Relaxed structures: P4/mmm NbRu(111) on P31c Si3N4(10-10)

8 cells of NbRu(111) on 3 of Si3N4(10-10), with [11-2] along [1-210]; the film is strained by −2.0% and −3.7% in the plane and +4.2% along its normal. The learned potential PET-MAD placed the film on the substrate, for up to three pairs of terminations. DFT then relaxed up to 6 Å on each side of the interface, with the rest of the substrate held and the rest of the film rigid, and the same atoms of each slab alone.

The strained slab of P4/mmm NbRu(111) alone (56 Nb and 56 Ru atoms), relaxed in r2SCAN+rVV10:
112
Lattice="0 7.7442 0 -16.8408 0 0 0 0 25.6" pbc="T T F"
Ru -16.331 3.864 6.987
Ru -12.117 3.863 6.988
Ru -7.912 3.863 6.988
Ru -3.698 3.863 6.987
Ru -14.223 7.742 6.987
Ru -10.014 7.729 6.989
Ru -5.806 7.742 6.987
Ru -1.594 7.728 6.99
Nb -14.225 2.541 7.493
Nb -10.015 2.536 7.497
Nb -5.804 2.541 7.493
Nb -1.594 2.535 7.498
Nb -16.326 6.409 7.495
Nb -12.123 6.411 7.497
Nb -7.906 6.411 7.497
Nb -3.704 6.409 7.495
Ru -16.333 1.301 8.579
Ru -12.119 1.302 8.582
Ru -7.911 1.302 8.582
Ru -3.697 1.302 8.579
Ru -14.226 5.172 8.584
Ru -10.015 5.176 8.58
Ru -5.803 5.172 8.584
Ru -1.595 5.178 8.575
Nb -16.337 3.838 9.43
Nb -12.117 3.839 9.431
Nb -7.913 3.839 9.431
Nb -3.693 3.838 9.43
Nb -14.226 7.713 9.43
Nb -10.015 7.709 9.431
Nb -5.803 7.713 9.43
Nb -1.594 7.708 9.432
Ru -14.226 2.57 10.304
Ru -10.015 2.562 10.315
Ru -5.804 2.57 10.304
Ru -1.595 2.557 10.317
Ru -16.329 6.436 10.312
Ru -12.122 6.437 10.312
Ru -7.908 6.437 10.311
Ru -3.701 6.436 10.312
Nb -16.327 1.156 11.364
Nb -12.123 1.156 11.364
Nb -7.906 1.156 11.364
Nb -3.703 1.157 11.364
Nb -14.226 5.027 11.366
Nb -10.015 5.028 11.364
Nb -5.803 5.027 11.366
Nb -1.594 5.026 11.363
Ru -16.33 3.596 12.263
Ru -12.12 3.596 12.263
Ru -7.91 3.596 12.263
Ru -3.7 3.596 12.263
Ru -14.225 7.468 12.263
Ru -10.015 7.468 12.263
Ru -5.805 7.468 12.263
Ru -1.595 7.468 12.263
Nb -14.225 2.213 13.209
Nb -10.015 2.213 13.209
Nb -5.805 2.213 13.209
Nb -1.595 2.213 13.209
Nb -16.33 6.085 13.209
Nb -12.12 6.085 13.209
Nb -7.91 6.085 13.209
Nb -3.7 6.085 13.209
Ru -16.329 0.871 14.225
Ru -12.119 0.871 14.225
Ru -7.909 0.871 14.225
Ru -3.699 0.871 14.225
Ru -14.224 4.742 14.225
Ru -10.014 4.742 14.225
Ru -5.804 4.742 14.225
Ru -1.594 4.742 14.225
Nb -16.328 3.438 15.085
Nb -12.117 3.438 15.085
Nb -7.907 3.438 15.085
Nb -3.697 3.438 15.085
Nb -14.223 7.31 15.085
Nb -10.012 7.31 15.085
Nb -5.802 7.31 15.085
Nb -1.592 7.31 15.085
Ru -14.221 2.106 16.098
Ru -10.011 2.106 16.098
Ru -5.801 2.106 16.098
Ru -1.591 2.106 16.098
Ru -16.326 5.978 16.098
Ru -12.116 5.978 16.098
Ru -7.906 5.978 16.098
Ru -3.696 5.978 16.098
Nb -16.325 0.819 17.097
Nb -12.115 0.819 17.097
Nb -7.905 0.819 17.097
Nb -3.695 0.819 17.097
Nb -14.22 4.691 17.097
Nb -10.01 4.691 17.097
Nb -5.8 4.691 17.097
Nb -1.59 4.691 17.097
Ru -16.325 3.398 17.826
Ru -12.115 3.398 17.826
Ru -7.905 3.398 17.826
Ru -3.695 3.398 17.826
Ru -14.22 7.27 17.826
Ru -10.01 7.27 17.826
Ru -5.8 7.27 17.826
Ru -1.59 7.27 17.826
Nb -14.216 2.13 18.696
Nb -10.006 2.13 18.696
Nb -5.796 2.13 18.696
Nb -1.586 2.13 18.696
Nb -16.321 6.002 18.696
Nb -12.111 6.002 18.696
Nb -7.901 6.002 18.696
Nb -3.691 6.002 18.696

The interface (144 N, 56 Nb, 56 Ru and 108 Si atoms), relaxed in r2SCAN+rVV10:
364
Lattice="0 7.7442 0 -16.8408 0 0 0 0 46.08" pbc="T T F"
Si -11.271 0.753 6.978
Si -5.657 0.753 6.978
Si -0.043 0.753 6.978
N -15.243 1.053 7.12
N -9.63 1.053 7.12
N -4.016 1.053 7.12
N -14.652 3.832 7.255
N -9.039 3.832 7.255
N -3.425 3.832 7.255
N -12.565 1.631 7.45
N -6.952 1.631 7.45
N -1.338 1.631 7.45
N -16.761 6.882 7.469
N -11.148 6.882 7.469
N -5.534 6.882 7.469
Si -14.201 2.337 7.602
Si -8.588 2.337 7.602
Si -2.974 2.337 7.602
N -13.89 6.314 7.826
N -8.276 6.314 7.826
N -2.663 6.314 7.826
Si -15.16 7.311 8.08
Si -9.547 7.311 8.08
Si -3.933 7.311 8.08
Si -14.182 4.718 8.57
Si -8.569 4.718 8.57
Si -2.955 4.718 8.57
Si -12.386 6.425 8.589
Si -6.773 6.425 8.589
Si -1.159 6.425 8.589
Si -12.435 1.581 9.268
Si -6.821 1.581 9.268
Si -1.208 1.581 9.268
N -12.495 4.861 9.265
N -6.881 4.861 9.265
N -1.267 4.861 9.265
N -13.948 2.305 9.419
N -8.334 2.305 9.419
N -2.721 2.305 9.419
N -15.256 7.73 9.75
N -9.642 7.73 9.75
N -4.028 7.73 9.75
N -16.674 2.429 9.757
N -11.06 2.429 9.757
N -5.447 2.429 9.757
N -12.379 7.704 9.763
N -6.766 7.704 9.763
N -1.152 7.704 9.763
N -15.373 4.974 9.883
N -9.76 4.974 9.883
N -4.146 4.974 9.883
Si -11.258 4.106 10.195
Si -5.645 4.106 10.195
Si -0.031 4.106 10.195
Si -15.241 1.611 10.281
Si -9.627 1.611 10.281
Si -4.014 1.611 10.281
Si -15.224 6.413 10.833
Si -9.611 6.413 10.833
Si -3.997 6.413 10.833
Si -12.399 7.4 11.436
Si -6.785 7.4 11.436
Si -1.172 7.4 11.436
N -13.823 6.502 11.832
N -8.209 6.502 11.832
N -2.595 6.502 11.832
N -11.543 3.872 11.927
N -5.929 3.872 11.927
N -0.316 3.872 11.927
N -16.618 6.506 11.855
N -11.004 6.506 11.855
N -5.39 6.506 11.855
N -15.311 1.687 12.002
N -9.697 1.687 12.002
N -4.083 1.687 12.002
N -12.504 1.158 12.307
N -6.89 1.158 12.307
N -1.277 1.158 12.307
Si -11.228 2.301 12.578
Si -5.615 2.301 12.578
Si -0.001 2.301 12.578
Si -11.228 5.221 12.962
Si -5.615 5.221 12.962
Si -0.001 5.221 12.962
Si -14.035 1.349 13.127
Si -8.422 1.349 13.127
Si -2.808 1.349 13.127
Si -14.035 6.173 13.511
Si -8.422 6.173 13.511
Si -2.808 6.173 13.511
N -15.311 5.03 13.782
N -9.697 5.03 13.782
N -4.083 5.03 13.782
N -12.504 5.559 14.087
N -6.89 5.559 14.087
N -1.277 5.559 14.087
N -14.35 0 14.162
N -8.736 0 14.162
N -3.123 0 14.162
N -13.816 2.628 14.285
N -8.203 2.628 14.285
N -2.589 2.628 14.285
N -16.623 2.664 14.264
N -11.01 2.664 14.264
N -5.396 2.664 14.264
Si -15.2 3.558 14.698
Si -9.587 3.558 14.698
Si -3.973 3.558 14.698
Si -12.394 2.557 15.277
Si -6.78 2.557 15.277
Si -1.166 2.557 15.277
Si -14.035 0.222 15.848
Si -8.422 0.222 15.848
Si -2.808 0.222 15.848
Si -12.394 5.501 15.82
Si -6.78 5.501 15.82
Si -1.166 5.501 15.82
N -12.504 1.028 16.093
N -6.89 1.028 16.093
N -1.277 1.028 16.093
N -15.197 3.872 16.398
N -12.39 3.872 16.398
N -9.584 3.872 16.398
N -6.777 3.872 16.398
N -3.97 3.872 16.398
N -1.163 3.872 16.398
N -16.623 6.324 16.419
N -13.816 6.324 16.377
N -11.01 6.324 16.419
N -8.203 6.324 16.377
N -5.396 6.324 16.419
N -2.589 6.324 16.377
N -15.311 1.028 16.703
N -9.697 1.028 16.703
N -4.083 1.028 16.703
Si -11.228 0.222 16.948
Si -5.615 0.222 16.948
Si -0.001 0.222 16.948
Si -15.2 5.501 16.976
Si -9.587 5.501 16.976
Si -3.973 5.501 16.976
Si -15.2 2.557 17.519
Si -9.587 2.557 17.519
Si -3.973 2.557 17.519
Si -12.394 3.558 18.097
Si -6.78 3.558 18.097
Si -1.166 3.558 18.097
N -16.623 2.628 18.511
N -11.01 2.628 18.511
N -5.396 2.628 18.511
N -13.816 2.664 18.532
N -8.203 2.664 18.532
N -2.589 2.664 18.532
N -11.543 0 18.634
N -5.929 0 18.634
N -0.316 0 18.634
N -15.311 5.559 18.709
N -9.697 5.559 18.709
N -4.083 5.559 18.709
N -12.504 5.03 19.014
N -6.89 5.03 19.014
N -1.277 5.03 19.014
Si -11.228 6.173 19.285
Si -5.615 6.173 19.285
Si -0.001 6.173 19.285
Si -11.228 1.349 19.668
Si -5.615 1.349 19.668
Si -0.001 1.349 19.668
Si -14.035 5.221 19.834
Si -8.422 5.221 19.834
Si -2.808 5.221 19.834
Si -14.035 2.301 20.218
Si -8.422 2.301 20.218
Si -2.808 2.301 20.218
N -15.311 1.158 20.489
N -9.697 1.158 20.489
N -4.083 1.158 20.489
N -12.504 1.661 20.799
N -6.892 1.688 20.769
N -1.255 1.741 20.786
N -14.347 3.878 20.883
N -8.73 3.884 20.879
N -3.099 3.891 20.905
N -16.625 6.512 20.966
N -13.792 6.482 20.997
N -11.02 6.518 20.979
N -8.204 6.499 20.979
N -5.388 6.504 20.966
N -2.598 6.515 20.966
Si -15.186 7.396 21.368
Si -9.597 7.42 21.392
Si -3.988 7.421 21.42
Si -12.383 6.424 22.038
Si -6.783 6.431 21.961
Si -1.193 6.463 21.958
Si -12.364 1.608 22.541
Si -6.779 1.664 22.494
Si -1.195 1.689 22.507
Si -14.048 4.113 22.583
Si -8.442 4.129 22.576
Si -2.827 4.142 22.619
N -12.519 4.915 22.912
N -6.924 4.962 22.89
N -1.341 5.024 22.944
N -6.741 0.023 23.028
N -1.214 0.059 23.009
N -13.791 2.46 23.029
N -8.205 2.47 23.032
N -15.124 7.714 23.036
N -9.626 0.004 23.063
N -11.021 2.494 23.134
N -5.432 2.541 23.072
N -2.61 2.482 23.078
N -4.01 7.74 23.117
N -12.378 7.723 23.188
N -16.701 2.378 23.338
Si -15.154 1.592 23.5
N -15.264 4.908 23.513
N -9.712 4.909 23.487
Si -9.591 1.641 23.588
Si -4.041 1.672 23.583
N -4.096 4.896 23.576
Si -11.242 4.099 23.793
Si -5.685 4.118 23.811
Si -0.071 4.806 24.135
Si -15.094 6.484 24.26
Si -9.624 6.468 24.268
Si -4.02 6.462 24.36
Si -6.71 7.295 24.678
Si -1.128 7.421 24.67
N -16.686 6.379 24.908
Si -12.362 7.365 24.942
Si -0.015 2.326 25.129
N -15.247 1.684 25.21
N -8.252 6.804 25.193
N -9.525 1.7 25.312
N -4.121 1.776 25.297
N -2.663 6.968 25.327
N -5.415 6.426 25.353
N -10.919 6.545 25.415
N -13.87 6.634 25.443
N -11.4 3.821 25.53
N -6.182 3.754 25.46
N -1.123 1.137 25.648
N -0.412 3.887 25.569
N -6.775 0.963 25.712
N -12.39 1.188 25.742
Si -8.465 0.574 26.137
Si -10.961 2.238 26.148
Si -5.653 2.234 26.147
Si -2.871 0.959 26.184
Si -13.912 2.07 26.24
Ru -8.35 3.527 27.018
Nb -10.444 4.953 27.076
Ru -12.814 3.77 27.33
Nb -5.997 4.822 27.272
Nb -14.228 5.667 27.324
Ru -2.05 6.557 27.321
Ru -5.882 7.446 27.319
Ru -15.022 0.305 27.387
Ru -3.502 3.171 27.405
Ru -15.725 3.613 27.489
Nb -1.379 4.264 27.459
Ru -10.205 7.451 27.551
Nb -0.467 0.764 27.869
Nb -12.437 0.834 28.069
Nb -3.939 0.662 28.472
Ru -10.476 2.433 28.528
Ru -5.961 2.371 28.549
Nb -8.003 0.887 28.69
Ru -8.145 5.927 28.801
Ru -3.944 5.805 28.897
Ru -16.631 6.013 29.068
Ru -12.352 6.117 29.142
Ru -14.386 2.276 29.284
Ru -1.802 2.168 29.389
Nb -8.305 3.54 29.595
Nb -16.528 3.533 29.85
Nb -14.575 7.411 29.839
Nb -3.958 3.482 29.865
Nb -12.265 3.584 29.859
Nb -6.024 7.241 29.996
Nb -10.162 7.351 29.965
Nb -1.963 7.246 30.09
Ru -6.14 4.57 30.472
Ru -12.342 0.92 30.921
Ru -14.446 4.843 30.944
Ru -10.213 4.856 30.946
Ru -16.563 0.956 30.975
Ru -1.842 4.75 30.954
Ru -8.201 1.049 31.224
Ru -3.916 1.088 31.165
Nb -6.085 2.319 31.703
Nb -7.957 6.072 31.653
Nb -4.12 6.088 31.667
Nb -14.448 2.284 31.844
Nb -10.279 2.327 31.759
Nb -16.593 6.138 31.788
Nb -12.363 6.155 31.835
Nb -1.789 2.316 31.933
Ru -16.57 3.593 32.776
Ru -12.36 3.593 32.776
Ru -8.15 3.593 32.776
Ru -3.94 3.593 32.776
Ru -14.465 7.465 32.776
Ru -10.255 7.465 32.776
Ru -6.045 7.465 32.776
Ru -1.835 7.465 32.776
Nb -16.57 1.104 33.722
Nb -12.36 1.104 33.722
Nb -8.15 1.104 33.722
Nb -3.94 1.104 33.722
Nb -14.465 4.976 33.722
Nb -10.255 4.976 33.722
Nb -6.045 4.976 33.722
Nb -1.835 4.976 33.722
Ru -14.464 2.447 34.738
Ru -10.254 2.447 34.738
Ru -6.044 2.447 34.738
Ru -1.834 2.447 34.738
Ru -16.57 6.319 34.738
Ru -12.359 6.319 34.738
Ru -8.149 6.319 34.738
Ru -3.939 6.319 34.738
Nb -16.568 3.751 35.598
Nb -12.357 3.751 35.598
Nb -8.147 3.751 35.598
Nb -3.937 3.751 35.598
Nb -14.463 7.623 35.598
Nb -10.252 7.623 35.598
Nb -6.042 7.623 35.598
Nb -1.832 7.623 35.598
Ru -16.566 1.211 36.612
Ru -12.356 1.211 36.612
Ru -8.146 1.211 36.612
Ru -3.936 1.211 36.612
Ru -14.461 5.083 36.612
Ru -10.251 5.083 36.612
Ru -6.041 5.083 36.612
Ru -1.831 5.083 36.612
Nb -14.46 2.498 37.611
Nb -10.25 2.498 37.611
Nb -6.04 2.498 37.611
Nb -1.83 2.498 37.611
Nb -16.565 6.37 37.611
Nb -12.355 6.37 37.611
Nb -8.145 6.37 37.611
Nb -3.935 6.37 37.611
Ru -16.565 3.791 38.34
Ru -12.355 3.791 38.34
Ru -8.145 3.791 38.34
Ru -3.935 3.791 38.34
Ru -14.46 7.663 38.34
Ru -10.25 7.663 38.34
Ru -6.04 7.663 38.34
Ru -1.83 7.663 38.34
Nb -16.561 1.187 39.209
Nb -12.351 1.187 39.209
Nb -8.141 1.187 39.209
Nb -3.931 1.187 39.209
Nb -14.456 5.059 39.209
Nb -10.246 5.059 39.209
Nb -6.036 5.059 39.209
Nb -1.826 5.059 39.209
